Relaxed point defects in Ba2Si3O8 (P21)

Each is one defect in a periodic cell, named by the atoms that it adds and removes. Nearby atoms may have rearranged, and its site needn't be the most stable one. Unless it was free, the lattice is the bulk crystal's, which may come from another functional.

One interstitial H atom (Ba16HO64Si24, charge +1), loosely relaxed in r2SCAN:
105
Lattice="0 -9.3852 0 -12.4704 0 -0.0032 0.8555 0 -13.9656" pbc="T T T"
O -2.113 -7.295 -13.65
O -2.105 -2.538 -13.668
Ba -7.106 -7.405 -13.411
Ba -7.126 -2.408 -13.418
O 0.377 -6.964 -12.762
O 0.392 -2.31 -12.767
O -5.947 -4.932 -12.736
O -5.834 -0.257 -12.665
Ba -10.729 -9.367 -12.392
Si -1.132 -7.362 -12.386
Si -1.131 -2.665 -12.405
Ba -10.769 -4.675 -12.336
O -1.075 -4.214 -11.783
O -1.005 -8.889 -11.719
O -9.102 -7.231 -11.684
O -9.097 -2.588 -11.654
O -3.61 -4.756 -11.582
O -3.525 -0.033 -11.543
Si -5.226 -4.566 -11.367
Si -5.126 -9.259 -11.293
O -1.729 -6.566 -11.063
O -1.682 -1.877 -11.057
O -5.482 -7.697 -10.959
O -5.517 -2.994 -10.986
Si -2.171 -5.007 -10.837
Si -2.098 -0.319 -10.798
Si -9.049 -6.89 -10.137
Si -9.042 -2.201 -10.119
O -5.66 -5.34 -9.995
O -9.53 -5.341 -9.925
O -9.548 -0.656 -9.938
O -5.555 -0.662 -9.937
Si -5.959 -6.9 -9.603
Si -5.937 -2.223 -9.597
O -7.579 -7.085 -9.45
O -7.563 -2.338 -9.439
O -2.132 -4.678 -9.294
O -10.095 -7.707 -9.169
O -2.087 -0.024 -9.248
O -10.063 -3.01 -9.118
Si -10.074 -9.265 -8.564
Si -10.062 -4.577 -8.551
Ba -0.522 -7.249 -8.548
Ba -0.523 -2.547 -8.523
O -5.29 -7.259 -8.219
O -11.596 -4.908 -8.215
O -5.288 -2.618 -8.214
O -11.599 -0.212 -8.194
Ba -3.978 -4.836 -7.384
Ba -3.988 -0.144 -7.364
O -9.093 -4.775 -7.293
O -9.085 -0.053 -7.32
O -2.535 -7.13 -6.662
O -2.531 -2.451 -6.652
Ba -7.612 -7.19 -6.568
Ba -7.615 -2.485 -6.57
O -0.017 -7.247 -5.8
O -0.011 -2.536 -5.775
O -6.312 -4.941 -5.715
O -6.325 -0.25 -5.73
Ba -11.14 -4.911 -5.499
Ba -11.1 -0.181 -5.464
Si -1.543 -6.924 -5.426
Si -1.545 -2.23 -5.413
O -1.534 -5.353 -4.862
O -1.591 -0.655 -4.865
O -9.508 -7.057 -4.697
O -9.468 -2.24 -4.677
O -4.021 -4.706 -4.493
O -4.084 -9.356 -4.445
Si -5.715 -9.256 -4.324
Si -5.643 -4.564 -4.335
O -6.126 -7.707 -3.964
O -2.058 -7.683 -4.042
O -5.989 -3.005 -3.971
O -2.036 -2.998 -4.023
Si -2.575 -9.221 -3.837
Si -2.534 -4.545 -3.835
Si -9.495 -7.342 -3.15
Si -9.488 -2.616 -3.152
O -6.087 -5.348 -2.957
O -10.025 -4.172 -3.005
O -6.187 -0.672 -2.971
O -9.882 -8.894 -2.852
Si -6.474 -6.898 -2.593
Si -6.444 -2.247 -2.599
O -8.11 -6.947 -2.354
O -8.054 -2.512 -2.367
O -10.66 -6.526 -2.292
O -2.447 -4.917 -2.298
O -2.463 -0.194 -2.297
O -10.554 -1.84 -2.174
Si -10.567 -5 -1.712
Ba -0.961 -7.083 -1.52
Ba -0.913 -2.315 -1.533
Si -10.467 -0.307 -1.523
O -11.978 -9.316 -1.151
O -5.785 -7.32 -1.231
O -5.737 -2.601 -1.226
H -8.475 -4.971 -0.975
O -11.935 -4.607 -1.046
O -9.354 -4.897 -0.559
Ba -4.407 -4.896 -0.457
Ba -4.399 -0.217 -0.457
O -9.468 -0.209 -0.273

One interstitial H atom (Ba16HO64Si24, charge -1), relaxed in r2SCAN:
105
Lattice="0 -9.3852 0 -12.4704 0 -0.0032 0.8555 0 -13.9656" pbc="T T T"
O -2.087 -7.252 -13.678
O -2.165 -2.552 -13.698
Ba -7.211 -7.234 -13.495
Ba -7.183 -2.55 -13.487
O 0.34 -2.262 -12.916
O 0.411 -6.979 -12.797
O -5.86 -4.974 -12.729
O -5.857 -0.238 -12.743
Si -1.147 -2.647 -12.464
Si -1.1 -7.349 -12.42
Ba -10.684 -4.604 -12.364
Ba -10.684 -0.039 -12.356
O -1.018 -8.881 -11.765
O -1.051 -4.187 -11.827
O -8.957 -2.608 -11.667
O -9.126 -7.175 -11.645
O -3.569 -4.724 -11.551
O -3.554 -0.005 -11.576
Si -5.176 -9.25 -11.363
Si -5.19 -4.56 -11.354
O -1.676 -6.544 -11.087
O -1.693 -1.858 -11.109
O -5.535 -7.691 -10.991
O -5.537 -3.002 -11.006
Si -2.112 -4.984 -10.855
Si -2.118 -0.303 -10.845
H -10.896 -2.612 -10.474
Si -9.069 -6.838 -10.102
Si -9.304 -2.29 -10.109
O -5.612 -5.345 -9.982
O -5.583 -0.656 -10
O -9.612 -0.664 -9.89
O -9.541 -5.286 -9.844
Si -6.056 -2.202 -9.657
Si -5.968 -6.904 -9.62
O -7.65 -2.285 -9.514
O -7.588 -7.034 -9.43
O -2.094 -9.378 -9.297
O -2.055 -4.671 -9.307
O -10.102 -7.68 -9.141
Ba -0.504 -7.216 -8.557
O -9.756 -3.009 -8.609
Ba -0.397 -2.543 -8.593
Si -10.091 -9.245 -8.543
Si -10.02 -4.621 -8.391
O -5.361 -2.591 -8.274
O -5.283 -7.289 -8.248
O -11.584 -4.887 -8.131
O -11.62 -0.159 -8.139
Ba -3.997 -4.8 -7.458
Ba -4.019 -0.191 -7.466
O -9.113 -0.016 -7.283
O -9.117 -5.068 -7.148
O -2.533 -7.095 -6.692
Ba -7.706 -2.514 -6.681
O -2.535 -2.436 -6.706
Ba -7.619 -7.216 -6.545
O -0.03 -7.259 -5.795
O -6.305 -4.929 -5.781
O -0.021 -2.561 -5.807
O -6.34 -0.293 -5.754
Si -1.55 -2.233 -5.463
Si -1.556 -6.922 -5.441
Ba -11.127 -4.927 -5.365
Ba -11.101 -0.199 -5.432
O -1.535 -5.359 -4.854
O -1.554 -0.66 -4.897
O -9.536 -7.071 -4.669
O -9.539 -2.364 -4.689
O -4.035 -4.718 -4.555
O -4.048 -0.013 -4.578
Si -5.67 -9.279 -4.382
Si -5.659 -4.563 -4.389
O -2.081 -7.693 -4.068
O -2.077 -2.997 -4.084
O -6.028 -7.719 -4.016
O -5.994 -3.009 -4.007
Si -2.574 -9.243 -3.888
Si -2.565 -4.542 -3.868
Si -9.491 -7.371 -3.123
Si -9.484 -2.669 -3.14
O -6.116 -5.365 -3.033
O -6.087 -0.669 -3
O -9.921 -8.928 -2.882
O -9.904 -4.23 -2.889
Si -6.432 -6.925 -2.643
Si -6.422 -2.233 -2.637
O -8.045 -7.097 -2.406
O -8.038 -2.388 -2.429
O -2.525 -0.236 -2.355
O -2.509 -4.902 -2.33
O -10.575 -6.56 -2.187
O -10.569 -1.873 -2.19
Ba -0.913 -7.031 -1.559
Ba -0.93 -2.343 -1.596
Si -10.489 -5.017 -1.547
Si -10.502 -0.334 -1.545
O -5.715 -7.295 -1.281
O -5.718 -2.621 -1.275
O -12.021 -9.345 -1.197
O -12.008 -4.639 -1.2
Ba -4.425 -4.902 -0.46
Ba -4.427 -0.211 -0.473
O -9.51 -4.913 -0.29
O -9.529 -0.211 -0.282

One interstitial H atom (Ba16HO64Si24, atomic moments summing to 0.6 μB), loosely relaxed in r2SCAN:
105
Lattice="0 -9.3852 0 -12.4704 0 -0.0032 0.8555 0 -13.9656" pbc="T T T"
O -2.095 -7.263 -13.676
O -2.11 -2.586 -13.707
Ba -7.19 -7.243 -13.509
Ba -7.199 -2.56 -13.498
O 0.403 -7.007 -12.775
O 0.354 -2.283 -12.785
O -5.883 -4.95 -12.715
O -5.89 -0.257 -12.715
Ba -10.673 -9.359 -12.408
Si -1.116 -7.38 -12.417
Ba -10.681 -4.718 -12.409
Si -1.173 -2.686 -12.42
O -1.036 -8.924 -11.783
O -1.05 -4.22 -11.788
O -9.109 -7.233 -11.64
O -3.566 -4.757 -11.565
O -9.098 -2.598 -11.615
O -3.573 -0.007 -11.574
Si -5.188 -9.249 -11.351
Si -5.18 -4.57 -11.348
O -1.686 -6.587 -11.075
H -11.623 -2.261 -11.087
O -1.779 -1.896 -11.1
O -5.529 -7.689 -10.979
O -5.487 -3.002 -10.978
Si -2.126 -5.03 -10.839
Si -2.141 -0.321 -10.848
Si -9.046 -6.877 -10.099
Si -9.039 -2.204 -10.084
O -5.604 -5.343 -9.971
O -5.583 -0.651 -9.974
O -9.544 -5.332 -9.894
O -9.526 -0.651 -9.901
Si -5.95 -6.903 -9.605
Si -5.927 -2.212 -9.611
O -7.572 -7.042 -9.419
O -7.544 -2.349 -9.43
O -2.076 -4.715 -9.293
O -2.082 -0.016 -9.299
O -10.068 -7.699 -9.109
O -9.999 -3 -9.012
Si -10.062 -9.267 -8.532
Ba -0.497 -7.243 -8.537
Si -10.051 -4.583 -8.501
Ba -0.485 -2.547 -8.544
O -5.277 -7.283 -8.227
O -11.587 -4.899 -8.164
O -5.263 -2.587 -8.225
O -11.591 -0.204 -8.171
Ba -3.968 -4.837 -7.414
Ba -3.975 -0.146 -7.414
O -9.08 -4.824 -7.253
O -9.082 -0.072 -7.283
O -2.517 -7.132 -6.68
O -2.522 -2.436 -6.68
Ba -7.618 -7.187 -6.551
Ba -7.634 -2.496 -6.57
O -0.007 -7.255 -5.796
O 0 -2.555 -5.8
O -6.311 -4.935 -5.749
O -6.319 -0.259 -5.746
Si -1.535 -6.932 -5.435
Ba -11.114 -4.901 -5.416
Si -1.529 -2.234 -5.444
Ba -11.102 -0.203 -5.429
O -1.54 -5.362 -4.87
O -1.54 -0.665 -4.873
O -9.527 -7.054 -4.679
O -9.52 -2.358 -4.679
O -4.031 -4.689 -4.54
O -4.037 -0.009 -4.542
Si -5.659 -9.262 -4.362
Si -5.654 -4.56 -4.362
O -2.053 -7.697 -4.056
O -2.037 -3.004 -4.061
O -6.012 -7.702 -4
O -6.013 -3.004 -3.993
Si -2.557 -9.243 -3.864
Si -2.551 -4.545 -3.863
Si -9.49 -7.358 -3.13
Si -9.486 -2.665 -3.13
O -6.091 -5.357 -2.998
O -6.097 -0.663 -2.992
O -9.922 -8.915 -2.885
O -9.921 -4.222 -2.888
Si -6.429 -6.919 -2.626
Si -6.431 -2.224 -2.618
O -8.046 -7.078 -2.411
O -8.047 -2.388 -2.402
O -2.494 -4.915 -2.328
O -2.502 -0.235 -2.33
O -10.58 -6.552 -2.197
O -10.579 -1.862 -2.198
Ba -0.917 -7.045 -1.553
Ba -0.916 -2.35 -1.567
Si -10.495 -5.016 -1.548
Si -10.497 -0.327 -1.547
O -5.732 -7.306 -1.257
O -5.731 -2.609 -1.251
O -12.014 -9.343 -1.18
O -12.01 -4.644 -1.179
Ba -4.425 -4.917 -0.472
Ba -4.424 -0.208 -0.47
O -9.512 -4.917 -0.29
O -9.514 -0.22 -0.289

One interstitial Li atom (Ba16LiO64Si24, charge +1), loosely relaxed in r2SCAN:
105
Lattice="0 -9.3852 0 -12.4704 0 -0.0032 0.8555 0 -13.9656" pbc="T T T"
O -2.078 -2.536 -13.711
Ba -7.202 -7.242 -13.551
O -2.121 -7.239 -13.509
Ba -7.204 -2.543 -13.549
O -5.913 -4.964 -12.767
O 0.418 -2.267 -12.799
O -5.852 -0.216 -12.765
O 0.371 -6.941 -12.637
Si -1.1 -2.639 -12.451
Ba -10.68 -9.367 -12.389
Ba -10.661 -4.668 -12.401
Si -1.146 -7.283 -12.241
O -1.042 -4.166 -11.782
O -9.089 -7.28 -11.671
O -3.597 -4.692 -11.636
O -9.02 -2.619 -11.589
O -1.03 -8.781 -11.498
O -3.561 -0.043 -11.541
Si -5.182 -9.23 -11.382
Si -5.215 -4.553 -11.412
O -5.555 -2.979 -11.077
O -1.672 -1.852 -11.108
O -5.478 -7.663 -11.008
O -1.725 -6.43 -10.907
Si -2.186 -4.859 -10.827
Si -2.155 -0.337 -10.768
Si -9.025 -6.91 -10.139
Si -8.969 -2.234 -10.062
O -5.62 -5.315 -10.017
O -5.666 -0.622 -10.027
O -9.508 -5.364 -9.922
O -9.485 -0.69 -9.881
Si -5.947 -6.88 -9.655
Si -5.906 -2.201 -9.683
O -7.553 -7.075 -9.453
O -2.298 -4.302 -9.337
O -7.495 -2.397 -9.342
O -2.204 -0.231 -9.185
O -10.037 -7.72 -9.122
O -9.988 -3.037 -9.042
Li -3.145 -2.611 -8.682
Ba -0.449 -7.317 -8.56
Ba -0.236 -2.531 -8.601
Si -10.014 -9.277 -8.531
Si -10.03 -4.633 -8.536
O -5.019 -2.585 -8.421
O -5.27 -7.241 -8.266
O -11.576 -4.944 -8.223
O -11.552 -0.203 -8.182
Ba -4.05 -5.031 -7.336
O -9.087 -4.848 -7.265
O -9.068 -0.08 -7.259
Ba -4.031 -0.001 -7.309
O -2.513 -2.439 -6.856
O -2.52 -7.156 -6.682
Ba -7.672 -7.172 -6.553
Ba -7.645 -2.489 -6.526
O 0.001 -7.251 -5.851
O -0.036 -2.524 -5.879
O -6.327 -4.91 -5.766
O -6.331 -0.25 -5.754
Si -1.58 -2.221 -5.562
Si -1.515 -6.936 -5.447
Ba -11.123 -4.89 -5.411
Ba -11.104 -0.192 -5.39
O -1.646 -0.649 -5.004
O -1.552 -5.359 -4.918
O -9.554 -7.039 -4.684
O -9.557 -2.371 -4.709
O -4.056 -4.731 -4.55
O -4.078 -9.299 -4.512
Si -5.706 -9.224 -4.358
Si -5.674 -4.54 -4.37
O -2.104 -2.988 -4.19
O -2 -7.703 -4.062
O -6.098 -7.666 -4.038
O -5.998 -2.973 -4.019
Si -2.566 -9.233 -3.892
Si -2.561 -4.533 -3.91
Si -9.519 -2.667 -3.153
Si -9.516 -7.345 -3.132
O -6.145 -5.321 -3.016
O -6.147 -0.634 -3.002
O -9.929 -8.907 -2.892
O -9.972 -4.218 -2.907
Si -6.465 -6.887 -2.645
Si -6.45 -2.207 -2.642
O -8.065 -2.404 -2.453
O -8.077 -7.052 -2.407
O -2.473 -4.863 -2.368
O -2.481 -0.26 -2.372
O -10.614 -6.553 -2.2
O -10.604 -1.848 -2.227
Si -10.523 -5.015 -1.557
Ba -0.927 -2.365 -1.608
Si -10.51 -0.32 -1.556
Ba -0.966 -7.034 -1.478
O -5.718 -7.282 -1.307
O -5.743 -2.588 -1.279
O -12.02 -9.319 -1.173
O -12.037 -4.659 -1.164
Ba -4.431 -4.88 -0.501
Ba -4.425 -0.198 -0.492
O -9.532 -4.895 -0.309
O -9.533 -0.237 -0.292

One interstitial Li atom (Ba16LiO64Si24, charge -1, atomic moments summing to 0.7 μB), loosely relaxed in r2SCAN:
105
Lattice="0 -9.3852 0 -12.4704 0 -0.0032 0.8555 0 -13.9656" pbc="T T T"
O -2.181 -2.546 -13.786
O -2.199 -7.256 -13.686
Ba -7.258 -7.239 -13.521
Ba -7.275 -2.559 -13.462
O 0.296 -2.366 -12.889
O 0.28 -7.026 -12.785
O -6.004 -4.932 -12.673
O -5.947 -0.228 -12.679
Si -1.229 -2.732 -12.511
Ba -10.679 -9.183 -12.405
Si -1.232 -7.412 -12.425
Ba -10.672 -4.97 -12.444
O -1.231 -4.316 -12.006
O -1.117 -8.97 -11.867
O -3.661 -4.882 -11.568
O -3.605 -0.009 -11.563
O -9.079 -7.186 -11.538
O -9.308 -2.564 -11.509
Li -11.214 -2.418 -11.37
Si -5.21 -9.223 -11.333
Si -5.242 -4.581 -11.332
O -1.844 -1.963 -11.177
O -1.753 -6.638 -11.056
O -5.414 -2.987 -10.978
O -5.539 -7.662 -10.947
Si -2.179 -5.061 -10.894
Si -2.155 -0.387 -10.88
Si -9.023 -6.833 -9.998
Si -9.042 -2.164 -9.989
O -5.582 -0.631 -9.95
O -5.688 -5.309 -9.935
O -9.481 -5.278 -9.812
O -9.388 -0.582 -9.788
Si -5.949 -6.885 -9.565
Si -5.891 -2.205 -9.622
O -7.5 -2.398 -9.517
O -2.095 -4.679 -9.363
O -7.557 -7.069 -9.324
O -2.071 -0.074 -9.331
O -10.068 -7.648 -9.03
O -9.867 -2.932 -8.789
Ba -0.472 -7.236 -8.558
Ba -0.451 -2.52 -8.581
Si -10.023 -9.221 -8.454
Si -10.02 -4.555 -8.42
O -5.225 -7.252 -8.211
O -5.247 -2.572 -8.225
O -11.551 -4.876 -8.079
O -11.546 -0.164 -8.081
Ba -3.932 -4.802 -7.409
Ba -3.945 -0.15 -7.409
O -9.059 -4.87 -7.174
O -9.052 -0.009 -7.195
O -2.511 -7.127 -6.689
Ba -7.636 -2.494 -6.587
O -2.549 -2.431 -6.63
Ba -7.598 -7.173 -6.496
O -0.016 -7.253 -5.784
O -6.307 -4.899 -5.749
O -0.015 -2.565 -5.741
O -6.306 -0.271 -5.732
Si -1.543 -6.927 -5.432
Ba -11.129 -4.918 -5.381
Si -1.544 -2.237 -5.404
Ba -11.11 -0.202 -5.387
O -1.555 -5.356 -4.868
O -1.543 -0.667 -4.83
O -9.526 -7.092 -4.698
O -9.491 -2.329 -4.716
O -4.038 -4.693 -4.532
O -4.036 -0.006 -4.521
Si -5.656 -4.542 -4.356
Si -5.658 -9.266 -4.347
O -2.068 -7.687 -4.054
O -6.019 -7.704 -3.989
O -6.011 -2.994 -3.962
O -2.064 -3.009 -4.025
Si -2.562 -9.23 -3.836
Si -2.563 -4.555 -3.843
Si -9.494 -2.65 -3.171
Si -9.492 -7.36 -3.144
O -6.1 -5.354 -3.004
O -9.916 -4.209 -2.951
O -6.099 -0.657 -2.972
O -9.899 -8.911 -2.856
Si -6.441 -6.91 -2.62
Si -6.459 -2.215 -2.596
O -8.058 -7.058 -2.421
O -8.076 -2.361 -2.411
O -10.59 -6.524 -2.263
O -2.522 -4.952 -2.316
O -10.615 -1.859 -2.266
O -2.516 -0.199 -2.299
Si -10.487 -4.995 -1.6
Ba -0.914 -2.335 -1.584
Si -10.504 -0.353 -1.553
Ba -0.914 -7.039 -1.545
O -12.018 -9.349 -1.205
O -5.761 -7.294 -1.246
O -12.003 -4.629 -1.239
O -5.793 -2.607 -1.217
Ba -4.446 -4.901 -0.452
Ba -4.456 -0.215 -0.456
O -9.466 -4.848 -0.377
O -9.523 -0.331 -0.292

One interstitial Li atom (Ba16LiO64Si24, atomic moments summing to 0.3 μB), relaxed in r2SCAN:
105
Lattice="0 -9.3852 0 -12.4704 0 -0.0032 0.8555 0 -13.9656" pbc="T T T"
O -2.126 -2.527 -13.775
O -2.128 -7.265 -13.692
Ba -7.166 -7.221 -13.511
Ba -7.229 -2.544 -13.466
O 0.369 -7.04 -12.825
O 0.337 -2.29 -12.85
O -5.947 -4.906 -12.699
O -5.908 -0.235 -12.691
Si -1.193 -2.684 -12.487
Ba -10.669 -9.203 -12.425
Si -1.153 -7.401 -12.438
Ba -10.691 -4.92 -12.437
O -1.146 -4.26 -11.958
O -1.039 -8.942 -11.817
O -3.561 -9.353 -11.591
O -9.125 -7.152 -11.632
O -3.61 -4.857 -11.577
O -9.304 -2.599 -11.516
Li -11.164 -2.399 -11.368
Si -5.169 -9.212 -11.348
Si -5.198 -4.563 -11.345
O -1.818 -1.92 -11.159
O -1.664 -6.596 -11.086
O -5.523 -7.652 -10.978
O -5.393 -2.974 -10.984
Si -2.133 -5.037 -10.893
Si -2.135 -0.344 -10.868
Si -9.046 -6.83 -10.076
O -5.67 -5.304 -9.965
Si -9.028 -2.18 -9.997
O -5.525 -0.615 -9.962
O -9.51 -5.278 -9.854
O -9.492 -0.617 -9.863
Si -5.959 -6.877 -9.599
Si -5.863 -2.182 -9.629
O -7.482 -2.326 -9.539
O -7.577 -7.06 -9.414
O -2.07 -4.683 -9.355
O -2.074 -0.038 -9.319
O -10.094 -7.665 -9.129
O -9.823 -2.949 -8.785
Ba -0.497 -7.215 -8.553
Si -10.061 -9.22 -8.509
Ba -0.497 -2.529 -8.524
Si -10.015 -4.571 -8.436
O -5.267 -7.249 -8.229
O -5.248 -2.561 -8.226
O -11.557 -4.861 -8.118
O -11.582 -0.159 -8.131
Ba -3.957 -4.801 -7.419
Ba -3.962 -0.132 -7.406
O -9.075 -0.003 -7.263
O -9.063 -4.911 -7.194
O -2.521 -7.1 -6.699
Ba -7.642 -2.497 -6.582
O -2.555 -2.421 -6.633
Ba -7.607 -7.174 -6.521
O -0.026 -7.241 -5.786
O -6.313 -4.894 -5.753
O -0.019 -2.55 -5.75
O -6.326 -0.269 -5.731
Si -1.554 -6.908 -5.44
Ba -11.119 -4.906 -5.385
Si -1.549 -2.221 -5.408
Ba -11.102 -0.186 -5.412
O -1.552 -5.34 -4.867
O -1.544 -0.649 -4.846
O -9.531 -7.066 -4.676
O -9.511 -2.336 -4.674
O -4.04 -4.678 -4.54
O -4.047 -0.015 -4.521
Si -5.66 -4.536 -4.361
Si -5.669 -9.266 -4.348
O -2.094 -7.672 -4.072
O -6.019 -7.701 -3.992
O -6.02 -2.988 -3.966
O -2.065 -2.988 -4.026
Si -2.568 -9.222 -3.852
Si -2.567 -4.534 -3.853
Si -9.487 -7.358 -3.128
Si -9.496 -2.651 -3.128
O -6.097 -5.347 -3.006
O -6.108 -0.652 -2.969
O -9.894 -8.918 -2.863
O -9.927 -4.21 -2.887
Si -6.433 -6.904 -2.625
Si -6.452 -2.213 -2.594
O -8.05 -7.058 -2.405
O -8.068 -2.373 -2.381
O -2.517 -4.927 -2.323
O -2.492 -0.182 -2.312
O -10.584 -6.551 -2.204
O -10.59 -1.854 -2.187
Ba -0.954 -7.042 -1.596
Si -10.498 -5.016 -1.557
Ba -0.91 -2.327 -1.594
Si -10.488 -0.321 -1.536
O -11.998 -9.311 -1.166
O -5.743 -7.28 -1.249
O -12.014 -4.652 -1.18
O -5.774 -2.6 -1.217
Ba -4.419 -4.883 -0.466
Ba -4.429 -0.21 -0.477
O -9.518 -4.917 -0.292
O -9.52 -0.23 -0.261

One interstitial Cu atom (Ba16CuO64Si24, charge +1), loosely relaxed in r2SCAN:
105
Lattice="0 -9.3852 0 -12.4704 0 -0.0032 0.8555 0 -13.9656" pbc="T T T"
O -2.088 -2.477 -13.702
O -2.107 -7.235 -13.556
Ba -7.196 -7.239 -13.542
Ba -7.197 -2.536 -13.547
O -5.922 -4.967 -12.754
O 0.417 -2.268 -12.783
O -5.823 -0.187 -12.788
O 0.398 -6.959 -12.686
Ba -10.668 -9.369 -12.397
Ba -10.667 -4.669 -12.41
Si -1.109 -2.619 -12.45
Si -1.117 -7.318 -12.305
O -1.067 -4.183 -11.864
O -1.016 -8.829 -11.608
O -9.074 -7.277 -11.64
O -3.606 -4.72 -11.62
O -9.048 -2.592 -11.603
O -3.561 -0.039 -11.484
Si -5.18 -9.198 -11.394
Si -5.227 -4.561 -11.397
O -5.581 -2.98 -11.074
O -1.67 -1.861 -11.081
O -5.475 -7.633 -11.012
O -1.688 -6.478 -10.963
Si -2.157 -4.921 -10.903
Si -2.121 -0.321 -10.77
Si -9.016 -6.896 -10.111
Si -9.019 -2.221 -10.071
O -5.75 -0.591 -10.075
O -5.616 -5.301 -9.988
O -9.529 -5.356 -9.906
O -9.516 -0.675 -9.88
Si -5.979 -2.156 -9.723
Si -5.931 -6.875 -9.637
O -7.539 -7.046 -9.425
O -2.186 -4.414 -9.377
O -7.545 -2.394 -9.353
O -2.079 -0.088 -9.205
O -10.016 -7.709 -9.081
O -10.036 -3.025 -9.06
Cu -3.436 -3.047 -9.022
Si -10.011 -9.274 -8.511
Ba -0.424 -7.298 -8.55
Si -10.054 -4.609 -8.525
Ba -0.33 -2.489 -8.531
O -5.113 -2.489 -8.41
O -5.238 -7.27 -8.264
O -11.593 -4.921 -8.192
O -11.545 -0.191 -8.146
O -9.09 -4.814 -7.266
O -9.045 -0.099 -7.257
Ba -3.957 -0.102 -7.338
Ba -4 -5.16 -7.191
O -2.484 -7.226 -6.652
O -2.536 -2.482 -6.733
Ba -7.658 -7.188 -6.552
Ba -7.626 -2.48 -6.532
O 0.033 -7.241 -5.81
O -6.296 -4.927 -5.754
O -0.024 -2.547 -5.824
O -6.295 -0.244 -5.753
Si -1.564 -2.255 -5.476
Si -1.489 -6.961 -5.417
Ba -11.102 -4.887 -5.405
Ba -11.103 -0.202 -5.378
O -1.583 -5.374 -4.92
O -1.602 -0.678 -4.93
O -9.526 -7.043 -4.677
O -9.526 -2.365 -4.699
O -4.042 -9.311 -4.505
O -4.057 -4.715 -4.483
Si -5.669 -9.221 -4.358
Si -5.68 -4.537 -4.344
O -2.06 -3.02 -4.09
O -6.058 -7.662 -4.027
O -1.97 -7.717 -4.03
O -6.018 -2.971 -4.019
Si -2.544 -9.243 -3.855
Si -2.55 -4.562 -3.858
Si -9.497 -7.352 -3.126
Si -9.497 -2.664 -3.144
O -6.167 -5.319 -3
O -6.117 -0.631 -3.002
O -9.923 -8.911 -2.889
O -9.938 -4.218 -2.902
Si -6.449 -6.893 -2.634
Si -6.438 -2.197 -2.636
O -8.058 -7.079 -2.398
O -8.053 -2.381 -2.433
O -2.462 -4.933 -2.328
O -2.478 -0.253 -2.33
O -10.587 -6.55 -2.195
O -10.59 -1.854 -2.221
Si -10.503 -5.01 -1.555
Ba -0.913 -2.348 -1.578
Si -10.495 -0.325 -1.551
Ba -0.929 -7.044 -1.484
O -5.701 -7.271 -1.293
O -5.728 -2.592 -1.28
O -12.006 -9.332 -1.17
O -12.018 -4.648 -1.174
Ba -4.421 -4.889 -0.495
Ba -4.407 -0.184 -0.47
O -9.516 -4.889 -0.303
O -9.514 -0.239 -0.292

One interstitial Cu atom (Ba16CuO64Si24, charge +3), loosely relaxed in r2SCAN:
105
Lattice="0 -9.3852 0 -12.4704 0 -0.0032 0.8555 0 -13.9656" pbc="T T T"
O -1.974 -2.824 -13.784
O -2.089 -7.148 -13.593
Ba -7.157 -7.218 -13.511
Ba -7.153 -2.557 -13.489
O 0.408 -6.885 -12.744
O -5.678 -4.985 -12.672
O -5.84 -0.298 -12.722
O 0.302 -2.054 -12.523
Ba -10.634 -9.206 -12.441
Ba -10.649 -4.65 -12.448
Si -1.21 -2.588 -12.423
Si -1.104 -7.225 -12.344
O -1.043 -8.755 -11.671
O -9.139 -7.071 -11.606
O -3.656 -8.936 -11.491
O -0.974 -3.948 -11.455
O -9.084 -2.638 -11.539
O -2.119 -1.687 -11.374
Si -5.272 -9.173 -11.341
Si -5.143 -4.541 -11.254
O -3.502 -4.574 -11.184
O -5.915 -7.709 -10.979
O -1.602 -6.39 -10.968
O -5.618 -3.009 -10.942
Si -2.276 -0.135 -10.897
Si -2.024 -4.862 -10.616
Si -9.187 -6.765 -10.059
Si -9.016 -2.172 -10.039
O -5.496 -0.649 -9.967
O -5.639 -5.359 -9.925
O -9.689 -0.672 -9.9
O -9.899 -5.303 -9.815
Si -6.141 -6.879 -9.598
Si -5.932 -2.179 -9.573
Ba -0.002 -1.935 -9.576
O -7.746 -6.804 -9.299
O -7.558 -2.198 -9.33
O -2.059 -0.071 -9.321
O -10.161 -7.695 -9.122
O -1.908 -4.616 -8.998
O -10.011 -2.944 -8.944
Ba -0.5 -7.35 -8.573
Si -10.054 -9.222 -8.506
Si -10.228 -4.488 -8.429
O -5.422 -7.357 -8.265
O -5.253 -2.6 -8.204
O -11.851 -4.683 -8.132
O -11.573 -0.165 -8.069
Cu -0.928 -3.887 -7.556
Ba -4.054 -0.112 -7.505
Ba -4.242 -5.035 -7.428
O -9.049 -0.043 -7.294
O -9.334 -4.864 -7.178
O -2.39 -2.957 -6.855
O -2.532 -7.197 -6.727
Ba -7.625 -7.237 -6.491
Ba -7.653 -2.474 -6.494
O -0.116 -2.944 -6.167
O 0.019 -7.261 -5.924
O -6.337 -0.266 -5.752
O -6.375 -4.94 -5.723
Si -1.512 -7.021 -5.506
Si -1.56 -2.446 -5.528
Ba -11.037 -0.129 -5.394
Ba -11.022 -5.079 -5.169
O -1.578 -0.871 -5.143
O -1.55 -5.48 -4.889
O -9.54 -7.205 -4.67
O -9.678 -2.384 -4.659
O -3.993 -0.086 -4.68
O -4.043 -4.731 -4.589
Si -5.605 -9.282 -4.398
Si -5.668 -4.578 -4.349
O -1.893 -7.907 -4.16
O -1.973 -3.137 -4.127
O -5.893 -7.71 -4.028
O -5.982 -3.017 -3.986
Si -2.514 -0.02 -3.996
Si -2.57 -4.671 -3.89
Si -9.438 -7.46 -3.105
Si -9.49 -2.673 -3.107
O -6.075 -5.386 -2.99
O -5.995 -0.664 -3.01
O -9.898 -9.001 -2.852
O -9.814 -4.258 -2.857
Si -6.361 -6.967 -2.645
Si -6.403 -2.208 -2.625
O -7.978 -7.174 -2.456
O -8.03 -2.313 -2.482
O -2.46 -0.453 -2.484
O -2.503 -5.017 -2.361
O -10.512 -6.596 -2.21
O -10.566 -1.933 -2.104
Ba -0.929 -7.069 -1.552
Ba -0.884 -2.421 -1.554
Si -10.424 -5.066 -1.542
Si -10.486 -0.378 -1.506
O -5.669 -7.352 -1.275
O -12.003 -9.371 -1.159
O -11.952 -4.695 -1.208
O -5.748 -2.592 -1.236
Ba -4.43 -4.939 -0.483
Ba -4.415 -0.211 -0.491
O -9.469 -4.96 -0.265
O -9.519 -0.228 -0.243
